Relaxed surfaces of NbV17Ti10S48 (C2/m)

Miller indices refer to the conventional cell with roughly a = 11.8 Å, b = 20.5 Å, c = 11.5 Å, beta = 90.6°. A slab's termination, or an adsorbate's site, needn't be the most stable one. Unless it was free, the lattice is the bulk crystal's, which may come from another functional.

A (001) slab with S added as an adsorbate (NbS49Ti10V17, net moment 26.3 μB), relaxed in RPBE with the first 51 atoms held:
77
Lattice="11.8555 0 0 5.9278 10.3505 0 0 0 25.2319" pbc="T T F"
S 7.9 0 6.168
S 10.801 1.714 6.201
S 4.872 1.769 6.193
S 1.982 3.451 6.155
S 4.932 5.194 6.242
S 10.859 5.156 6.242
S 7.91 6.899 6.155
S 10.8 8.582 6.193
S 16.729 8.637 6.201
S 7.892 3.402 6.385
S 13.82 6.948 6.385
S 1.879 0 6.51
Ti 5.812 0 7.509
V 11.558 0 7.533
V 2.923 1.879 7.637
V 11.958 3.377 7.569
Ti 5.82 3.474 7.633
Ti 2.952 5.141 7.638
Ti 8.88 5.21 7.638
Ti 11.747 6.876 7.633
V 6.03 6.974 7.569
V 8.851 8.471 7.637
V 8.88 1.527 7.657
V 14.808 8.823 7.657
S 3.9 0 9.001
S 12.77 1.711 9.03
S 9.932 3.366 8.981
S 4.004 6.985 8.981
S 6.842 8.639 9.03
S 9.826 0 9.14
S 6.866 1.667 9.076
S 3.911 3.467 9.121
S 12.798 5.088 9.122
S 6.87 5.262 9.122
S 9.839 6.884 9.121
S 12.793 8.683 9.076
V 5.863 0 10.581
V 11.791 3.361 10.581
V 5.863 6.989 10.581
S 1.9 0 12.021
S 7.815 3.467 12.041
S 10.784 5.088 12.039
S 4.856 5.262 12.039
S 13.743 6.884 12.041
S 4.86 1.667 12.086
S 10.812 1.711 12.131
S 16.74 8.639 12.131
S 10.788 8.683 12.086
S 7.826 0 12.16
S 13.65 3.366 12.181
S 7.722 6.985 12.181
V 0.043 0 13.448
V 2.921 1.525 13.461
V 8.78 1.908 13.484
Ti 5.861 3.469 13.539
Ti 8.747 5.124 13.531
Ti 14.675 5.226 13.531
Ti 11.789 6.882 13.539
V 14.708 8.443 13.484
V 8.849 8.825 13.461
V 11.612 3.484 13.577
V 5.684 6.867 13.577
Ti 5.892 0 13.67
S 3.833 3.414 14.792
S 9.761 6.937 14.792
S 9.75 0 14.884
S 6.791 5.174 14.94
S 12.718 5.176 14.94
S 3.839 0 14.997
S 6.847 1.776 14.963
S 9.734 3.471 15
S 15.662 6.88 15
S 12.775 8.575 14.963
S 12.789 1.752 15.053
S 6.861 8.599 15.053
Nb 11.698 0 16.232
S 11.595 0 18.412
